Relaxed structures: Fm-3m BaF2(110) on Imma Zn2SnO4(100) [spinel (110)]

2 cells of BaF2(110) on 1 of Zn2SnO4(100), with [001] along [010]; the film is strained by +1.3% and −0.5% in the plane and −0.3% along its normal. The learned potential PET-MAD placed the film on the substrate, for up to three pairs of terminations. DFT then relaxed up to 6 Å on each side of the interface, with the rest of the substrate held and the rest of the film rigid, and the same atoms of each slab alone.

The interface (18 Ba, 36 F, 64 O, 16 Sn and 32 Zn atoms), relaxed in r2SCAN+rVV10:
166
Lattice="6.236 0 0 0 8.6596 0 0 0 57.6" pbc="T T F"
O 6.038 6.796 7.271
O 0.669 1.798 7.465
Sn 0.138 8.655 7.904
Zn 0.736 5.498 8.06
Zn 1.648 1.905 9.147
O 4.754 8.602 9.063
O 1.516 4.312 9.188
O 1.656 8.512 9.167
O 4.718 4.628 9.255
Zn 4.628 6.718 9.356
O 3.034 2.311 10.498
Zn 4.685 1.179 10.565
O 0.119 2.265 10.618
Sn 3.134 4.346 10.551
Sn 6.201 4.283 10.67
O 6.176 6.345 10.701
O 3.19 6.373 10.701
Zn 1.556 7.447 10.728
O 1.583 4.298 12
O 4.642 4.304 12.043
Zn 1.571 2.182 12.132
Zn 4.68 6.451 12.179
O 4.673 8.648 12.235
O 1.563 0.047 12.266
Sn 0 0 13.633
Sn 3.118 0 13.633
O 0.106 2.038 13.633
O 3.013 2.038 13.633
Zn 4.677 3.108 13.633
Zn 1.559 5.552 13.633
O 3.224 6.622 13.633
O 6.13 6.622 13.633
O 1.559 0.006 15.032
O 4.677 8.654 15.032
Zn 1.559 2.165 15.129
Zn 4.677 6.495 15.129
O 1.559 4.324 15.226
O 4.677 4.335 15.226
Zn 4.677 1.222 16.625
O 0.106 2.292 16.625
O 3.013 2.292 16.625
Sn 0 4.33 16.625
Sn 3.118 4.33 16.625
O 3.224 6.368 16.625
O 6.13 6.368 16.625
Zn 1.559 7.438 16.625
O 1.559 4.324 18.024
O 4.677 4.335 18.024
Zn 1.559 2.165 18.121
Zn 4.677 6.495 18.121
O 1.559 0.006 18.218
O 4.677 8.654 18.218
Sn 0 0 19.617
Sn 3.118 0 19.617
O 0.106 2.038 19.617
O 3.013 2.038 19.617
Zn 4.677 3.108 19.617
Zn 1.559 5.552 19.617
O 3.224 6.622 19.617
O 6.13 6.622 19.617
O 1.559 0.006 21.016
O 4.677 8.654 21.016
Zn 1.559 2.165 21.113
Zn 4.677 6.495 21.113
O 1.559 4.324 21.21
O 4.677 4.335 21.21
Zn 4.677 1.222 22.609
O 0.106 2.292 22.609
O 3.013 2.292 22.609
Sn 0 4.33 22.609
Sn 3.118 4.33 22.609
O 3.224 6.368 22.609
O 6.13 6.368 22.609
Zn 1.559 7.438 22.609
O 1.559 4.324 24.009
O 4.677 4.335 24.009
Zn 1.559 2.165 24.105
Zn 4.677 6.495 24.105
O 1.559 0.006 24.203
O 4.677 8.654 24.203
Sn 0 0 25.602
Sn 3.118 0 25.602
O 0.106 2.038 25.602
O 3.013 2.038 25.602
Zn 4.677 3.108 25.602
Zn 1.559 5.552 25.602
O 3.224 6.622 25.602
O 6.13 6.622 25.602
O 1.548 0.017 26.996
Zn 1.536 2.236 27.031
O 4.687 8.634 26.979
Zn 4.706 6.44 27.052
O 1.498 4.349 27.215
O 4.736 4.329 27.225
O 3.045 2.296 28.46
Sn 3.108 4.343 28.533
O 3.199 6.382 28.491
Zn 4.701 1.23 28.562
Zn 1.543 7.462 28.637
O 0.136 2.292 28.663
O 6.122 6.359 28.72
Sn 0.004 4.322 28.751
Zn 1.673 1.79 29.814
Zn 4.567 6.819 29.879
O 1.652 4.244 30.022
O 4.574 4.362 30.015
O 4.727 0.152 30.132
O 1.639 8.531 30.251
Sn 3.249 0.048 31.474
Zn 3.237 3.951 31.487
O 2.702 2.024 31.598
O 3.797 6.784 31.705
Ba 0.072 6.522 32.725
Ba 0.3 2.226 32.91
F 4.782 4.197 32.873
F 1.8 4.445 32.916
F 4.742 0.322 33.03
F 1.789 8.562 33.085
F 4.956 6.562 35.029
F 1.757 2.225 35.095
F 4.938 2.244 35.15
Ba 3.333 4.419 35.1
F 1.737 6.541 35.124
Ba 3.333 0.044 35.234
F 1.765 0.073 37.335
F 4.906 0.051 37.33
Ba 0.213 2.247 37.305
F 1.791 4.387 37.297
F 4.88 4.415 37.292
Ba 0.226 6.546 37.281
Ba 3.337 0.067 39.484
F 1.779 2.232 39.484
F 4.896 2.232 39.484
Ba 3.337 4.397 39.484
F 1.779 6.562 39.484
F 4.896 6.562 39.484
F 1.779 0.067 41.653
F 4.896 0.067 41.653
Ba 0.22 2.232 41.653
F 1.779 4.397 41.653
F 4.896 4.397 41.653
Ba 0.22 6.562 41.653
Ba 3.337 0.067 43.823
F 1.779 2.232 43.823
F 4.896 2.232 43.823
Ba 3.337 4.397 43.823
F 1.779 6.562 43.823
F 4.896 6.562 43.823
F 1.79 0.066 46.014
F 4.89 0.065 46.013
Ba 0.22 2.232 45.978
F 1.79 4.396 46.014
F 4.89 4.394 46.013
Ba 0.22 6.561 45.978
F 1.767 2.228 48.163
F 4.91 2.228 48.165
F 1.767 6.558 48.163
F 4.91 6.558 48.165
Ba 3.338 0.063 48.25
Ba 3.338 4.393 48.25
Ba 0.221 2.225 50.21
Ba 0.221 6.555 50.21
F 1.661 0.06 50.299
F 5.014 0.06 50.301
F 1.661 4.39 50.299
F 5.014 4.39 50.301

The strained slab of Fm-3m BaF2(110) alone (18 Ba and 36 F atoms), relaxed in r2SCAN+rVV10:
54
Lattice="6.236 0 0 0 8.6596 0 0 0 30.72" pbc="T T F"
F 1.663 0.065 6.712
F 5.016 0.066 6.712
F 1.665 4.396 6.71
F 5.015 4.398 6.713
Ba 0.223 2.232 6.802
Ba 0.223 6.56 6.802
Ba 3.339 0.068 8.758
Ba 3.342 4.398 8.765
F 1.771 2.232 8.851
F 4.912 2.233 8.85
F 1.769 6.562 8.851
F 4.911 6.564 8.85
F 1.789 0.071 11.005
F 4.89 0.069 11.005
Ba 0.222 2.234 11.038
F 1.791 4.399 11.004
F 4.889 4.401 11.003
Ba 0.221 6.566 11.038
Ba 3.339 0.071 13.192
F 1.78 2.236 13.192
F 4.898 2.236 13.192
Ba 3.339 4.401 13.192
F 1.78 6.566 13.192
F 4.898 6.566 13.192
F 1.78 0.071 15.362
F 4.898 0.071 15.362
Ba 0.221 2.236 15.362
F 1.78 4.401 15.362
F 4.898 4.401 15.362
Ba 0.221 6.566 15.362
Ba 3.339 0.071 17.531
F 1.78 2.236 17.531
F 4.898 2.236 17.531
Ba 3.339 4.401 17.531
F 1.78 6.566 17.531
F 4.898 6.566 17.531
F 1.791 0.07 19.722
F 4.892 0.069 19.721
Ba 0.221 2.236 19.687
F 1.791 4.4 19.722
F 4.892 4.399 19.721
Ba 0.221 6.566 19.687
F 1.768 2.233 21.872
F 4.911 2.233 21.873
F 1.768 6.562 21.872
F 4.911 6.563 21.873
Ba 3.339 0.067 21.959
Ba 3.339 4.397 21.959
Ba 0.222 2.23 23.919
Ba 0.222 6.559 23.919
F 1.663 0.065 24.007
F 5.015 0.064 24.01
F 1.663 4.395 24.007
F 5.015 4.394 24.01

The interface (18 Ba, 36 F, 64 O, 16 Sn and 32 Zn atoms), relaxed in r2SCAN+rVV10:
166
Lattice="6.236 0 0 0 8.6596 0 0 0 56" pbc="T T F"
O 4.678 8.449 6.553
O 1.559 8.485 6.596
Zn 4.679 6.546 6.758
Sn 0.044 0.073 7.831
Sn 3.076 0.074 7.829
O 3.232 6.504 7.976
O 6.124 6.5 7.976
O 0.079 2.069 8.063
O 3.04 2.07 8.062
Zn 1.561 5.753 8.344
Zn 4.679 2.835 8.422
O 4.678 8.624 9.307
Zn 1.561 2.143 9.417
O 1.56 8.603 9.35
O 1.56 4.321 9.634
O 4.676 4.372 9.634
Zn 4.676 6.604 9.579
Zn 4.676 1.171 10.946
O 0.1 2.283 11.009
O 3.015 2.283 11.009
Sn 3.12 4.318 11.027
Sn 6.234 4.318 11.026
O 3.209 6.367 11.011
O 6.143 6.367 11.01
Zn 1.559 7.493 10.981
O 1.559 4.324 12.409
O 4.677 4.335 12.409
Zn 1.559 2.165 12.506
Zn 4.677 6.495 12.506
O 1.559 0.006 12.603
O 4.677 8.654 12.603
Sn 0 0 14.002
Sn 3.118 0 14.002
O 0.106 2.038 14.002
O 3.013 2.038 14.002
Zn 4.677 3.108 14.002
Zn 1.559 5.552 14.002
O 3.224 6.622 14.002
O 6.13 6.622 14.002
O 1.559 0.006 15.401
O 4.677 8.654 15.401
Zn 1.559 2.165 15.498
Zn 4.677 6.495 15.498
O 1.559 4.324 15.595
O 4.677 4.335 15.595
Zn 4.677 1.222 16.994
O 0.106 2.292 16.994
O 3.013 2.292 16.994
Sn 0 4.33 16.994
Sn 3.118 4.33 16.994
O 3.224 6.368 16.994
O 6.13 6.368 16.994
Zn 1.559 7.438 16.994
O 1.559 4.324 18.393
O 4.677 4.335 18.393
Zn 1.559 2.165 18.49
Zn 4.677 6.495 18.49
O 1.559 0.006 18.587
O 4.677 8.654 18.587
Sn 0 0 19.987
Sn 3.118 0 19.987
O 0.106 2.038 19.987
O 3.013 2.038 19.987
Zn 4.677 3.108 19.987
Zn 1.559 5.552 19.987
O 3.224 6.622 19.987
O 6.13 6.622 19.987
O 1.559 0.006 21.386
O 4.677 8.654 21.386
Zn 1.559 2.165 21.483
Zn 4.677 6.495 21.483
O 1.559 4.324 21.58
O 4.677 4.335 21.58
Zn 4.677 1.222 22.979
O 0.106 2.292 22.979
O 3.013 2.292 22.979
Sn 0 4.33 22.979
Sn 3.118 4.33 22.979
O 3.224 6.368 22.979
O 6.13 6.368 22.979
Zn 1.559 7.438 22.979
O 1.559 4.324 24.378
O 4.677 4.335 24.378
Zn 1.559 2.165 24.475
Zn 4.677 6.495 24.475
O 1.559 0.006 24.572
O 4.677 8.654 24.572
O 0.092 2.035 25.965
O 3.026 2.035 25.965
Zn 4.677 3.166 25.992
Zn 1.559 5.53 25.982
O 3.224 6.625 25.993
O 6.129 6.625 25.993
Sn 3.119 8.655 25.955
Sn 6.235 8.655 25.955
O 1.559 0.019 27.343
Zn 1.559 2.242 27.442
O 4.677 8.646 27.355
O 4.677 4.325 27.593
O 1.559 4.354 27.593
Zn 4.677 6.491 27.599
Zn 4.677 1.505 28.573
Zn 1.559 7.16 28.555
O 0.129 2.231 28.94
O 2.99 2.231 28.94
O 3.199 6.399 29.026
O 6.155 6.399 29.026
Sn 0.009 4.352 29.069
Sn 3.109 4.352 29.069
O 4.678 4.288 30.282
Zn 1.56 1.991 30.448
O 1.559 4.037 30.356
F 0.213 1.117 31.657
F 2.909 1.12 31.658
Ba 4.679 7.04 31.757
Ba 4.68 3.026 32.437
F 3.259 5.178 32.484
F 6.099 5.179 32.484
F 3.192 7.514 34.08
F 6.17 7.513 34.081
Ba 1.562 0.857 34.216
Ba 1.562 5.281 34.31
F 0.068 2.995 34.413
F 3.056 2.995 34.414
F 0.025 0.87 36.417
F 3.1 0.87 36.417
Ba 4.68 7.41 36.37
Ba 4.68 3.061 36.506
F 3.143 5.259 36.464
F 6.218 5.259 36.464
Ba 1.562 0.904 38.614
F 0.003 3.068 38.614
F 3.121 3.068 38.614
Ba 1.562 5.233 38.614
F 0.003 7.398 38.614
F 3.121 7.398 38.614
F 0.003 0.904 40.784
F 3.121 0.904 40.784
Ba 4.68 3.068 40.784
F 0.003 5.233 40.784
F 3.121 5.233 40.784
Ba 4.68 7.398 40.784
Ba 1.562 0.904 42.953
F 0.003 3.068 42.953
F 3.121 3.068 42.953
Ba 1.562 5.233 42.953
F 0.003 7.398 42.953
F 3.121 7.398 42.953
F 0.015 0.902 45.144
F 3.115 0.901 45.143
Ba 4.681 3.068 45.108
F 0.015 5.232 45.144
F 3.115 5.231 45.143
Ba 4.681 7.398 45.108
F 3.135 3.065 47.295
F 6.227 3.065 47.294
F 3.135 7.395 47.295
F 6.227 7.395 47.294
Ba 1.563 0.9 47.38
Ba 1.563 5.229 47.38
Ba 4.681 3.062 49.341
Ba 4.681 7.392 49.341
F 3.239 0.896 49.431
F 6.122 0.897 49.429
F 3.239 5.226 49.431
F 6.122 5.227 49.429
